Relaxed structures: I41md NbP(001) on P63/mmc ScAl3C3(10-10)

5 cells of NbP(001) on 1 of ScAl3C3(10-10), with [010] along [1-210]; the film is strained by +0.2% and +0.1% in the plane and −0.1% along its normal. The learned potential PET-MAD placed the film on the substrate, for up to three pairs of terminations. DFT then relaxed up to 6 Å on each side of the interface, with the rest of the substrate held and the rest of the film rigid, and the same atoms of each slab alone.

The interface (48 Al, 48 C, 25 Nb, 25 P and 16 Sc atoms), relaxed in r2SCAN+rVV10:
162
Lattice="3.3425 0 0 0 16.6908 0 0 0 50.4" pbc="T T F"
C 1.671 4.098 6.607
Al 1.671 6.034 6.751
Al 1.67 2.191 6.88
Al 3.342 4.218 7.535
C 0.001 6.771 7.516
C 0.001 1.334 7.615
Sc 1.669 8.31 8.514
Sc 1.671 16.645 8.586
C 3.341 9.579 9.434
Al 0.001 2.168 9.515
C 0 4.155 9.507
Al 0 6.168 9.474
Al 3.342 13.096 9.5
C 0 15.128 9.545
Al 1.669 10.506 10.184
C 1.671 12.545 10.271
C 1.671 1.36 10.433
Al 1.671 4.29 10.443
C 1.671 6.84 10.418
Al 1.671 14.624 10.587
Sc 0.001 8.402 11.356
Sc 0 0.036 11.474
C 1.671 9.923 12.297
Al 1.671 12.276 12.285
Al 1.671 2.175 12.353
C 1.671 4.175 12.363
Al 1.671 6.197 12.369
C 1.671 15.321 12.427
C 0 1.456 13.315
Al 0 4.173 13.315
C 0 6.889 13.315
Al 0 10.51 13.315
C 0 12.518 13.315
Al 0 14.526 13.315
Sc 1.671 0 14.28
Sc 1.671 8.345 14.28
Al 0 2.165 15.245
C 0 4.173 15.245
Al 0 6.181 15.245
C 0 9.801 15.245
Al 0 12.518 15.245
C 0 15.235 15.245
C 1.671 1.456 16.21
Al 1.671 4.173 16.21
C 1.671 6.889 16.21
Al 1.671 10.51 16.21
C 1.671 12.518 16.21
Al 1.671 14.526 16.21
Sc 0 0 17.175
Sc 0 8.345 17.175
Al 1.671 2.165 18.14
C 1.671 4.173 18.14
Al 1.671 6.181 18.14
C 1.671 9.801 18.14
Al 1.671 12.518 18.14
C 1.671 15.235 18.14
C 0 1.456 19.104
Al 0 4.173 19.104
C 0 6.889 19.104
Al 0 10.51 19.104
C 0 12.518 19.104
Al 0 14.526 19.104
Sc 1.671 0 20.069
Sc 1.671 8.345 20.069
Al 0 2.165 21.034
C 0 4.173 21.034
Al 0 6.181 21.034
C 0 9.801 21.034
Al 0 12.518 21.034
C 0 15.235 21.034
C 1.671 1.456 21.999
Al 1.671 4.173 21.999
C 1.671 6.889 21.999
Al 1.671 10.51 21.999
C 1.671 12.518 21.999
Al 1.671 14.526 21.999
Sc 0 0 22.964
Sc 0 8.345 22.964
Al 1.671 2.165 23.929
C 1.671 4.173 23.929
Al 1.671 6.181 23.929
C 1.671 9.801 23.929
Al 1.671 12.518 23.929
C 1.671 15.235 23.929
C 0 6.988 24.84
Al 0 10.498 24.843
C 0 12.508 24.867
Al 0 14.545 24.905
C 0 1.615 24.964
Al 0 3.921 24.982
Sc 1.671 8.368 25.81
Sc 1.671 0.108 25.902
Al 0 6.215 26.669
C 0 9.813 26.816
Al 0 12.315 26.769
C 0 15.311 26.785
C 0 4.228 27.036
Al 0 2.225 27.099
Al 1.671 14.537 27.617
C 1.671 6.826 27.698
C 1.671 12.472 27.678
Al 1.671 10.424 27.801
C 1.671 1.282 27.856
Al 1.671 4.746 27.996
Sc 0 0.016 28.738
Sc 0 8.106 28.767
Al 1.671 12.766 29.527
C 1.671 15.049 29.615
C 1.671 9.575 29.678
Al 0 10.518 30.35
C 0 12.453 30.52
Al 0 14.434 30.487
Nb 1.671 2.582 31.88
Nb 1.671 5.617 31.929
Nb 1.671 9.045 31.906
Nb 1.671 15.825 31.999
Nb 1.671 12.427 32.247
P 0 0.858 32.781
P 0 7.351 32.768
P 0 4.069 32.9
P 0 10.64 32.992
P 0 14.204 33.029
Nb 1.671 7.398 34.744
Nb 1.671 0.803 34.754
Nb 1.671 4.094 34.793
Nb 1.671 10.733 34.856
Nb 1.671 14.146 34.873
P 0 5.765 35.745
P 0 9.052 35.746
P 0 2.432 35.75
P 0 12.438 35.771
P 0 15.833 35.752
Nb 0 0.759 37.653
Nb 0 4.098 37.653
Nb 0 7.436 37.653
Nb 0 10.774 37.653
Nb 0 14.112 37.653
P 1.671 2.429 38.595
P 1.671 5.767 38.595
P 1.671 9.105 38.595
P 1.671 12.443 38.595
P 1.671 15.781 38.595
Nb 0.001 2.422 40.483
Nb 0.001 5.76 40.483
Nb 0.001 9.098 40.483
Nb 0.001 12.437 40.483
Nb 0.001 15.775 40.483
P 1.673 0.752 41.446
P 1.673 4.09 41.446
P 1.673 7.428 41.446
P 1.673 10.766 41.446
P 1.673 14.105 41.446
Nb 1.675 2.42 43.382
Nb 1.675 5.758 43.382
Nb 1.675 9.096 43.382
Nb 1.675 12.434 43.382
Nb 1.675 15.773 43.382
P 0.001 0.751 44.261
P 0.001 4.089 44.261
P 0.001 7.427 44.261
P 0.001 10.766 44.261
P 0.001 14.104 44.261

The strained slab of I41md NbP(001) alone (25 Nb and 25 P atoms), relaxed in r2SCAN+rVV10:
50
Lattice="3.3425 0 0 0 16.6908 0 0 0 25.6" pbc="T T F"
Nb 1.681 2.409 6.66
Nb 1.681 5.753 6.667
Nb 1.681 9.095 6.66
Nb 1.681 12.422 6.664
Nb 1.681 15.773 6.664
P 0.01 0.746 7.473
P 0.01 4.08 7.465
P 0.01 7.424 7.465
P 0.01 10.758 7.473
P 0.01 14.097 7.461
Nb 1.681 0.745 9.384
Nb 1.681 4.083 9.38
Nb 1.681 7.421 9.381
Nb 1.681 10.759 9.384
Nb 1.681 14.097 9.379
P 0.009 2.415 10.336
P 0.01 5.752 10.335
P 0.01 9.09 10.336
P 0.01 12.43 10.335
P 0.01 15.765 10.335
Nb 0.009 0.745 12.235
Nb 0.009 4.083 12.235
Nb 0.009 7.421 12.235
Nb 0.009 10.76 12.235
Nb 0.009 14.098 12.235
P 1.681 2.414 13.177
P 1.681 5.752 13.177
P 1.681 9.091 13.177
P 1.681 12.429 13.177
P 1.681 15.767 13.177
Nb 0.011 2.408 15.065
Nb 0.011 5.746 15.065
Nb 0.011 9.084 15.065
Nb 0.011 12.422 15.065
Nb 0.011 15.761 15.065
P 1.682 0.738 16.028
P 1.682 4.076 16.028
P 1.682 7.414 16.028
P 1.682 10.752 16.028
P 1.682 14.09 16.028
Nb 1.684 2.406 17.965
Nb 1.684 5.744 17.965
Nb 1.684 9.082 17.965
Nb 1.684 12.42 17.965
Nb 1.684 15.758 17.965
P 0.01 0.737 18.843
P 0.01 4.075 18.843
P 0.01 7.413 18.843
P 0.01 10.751 18.843
P 0.01 14.089 18.843
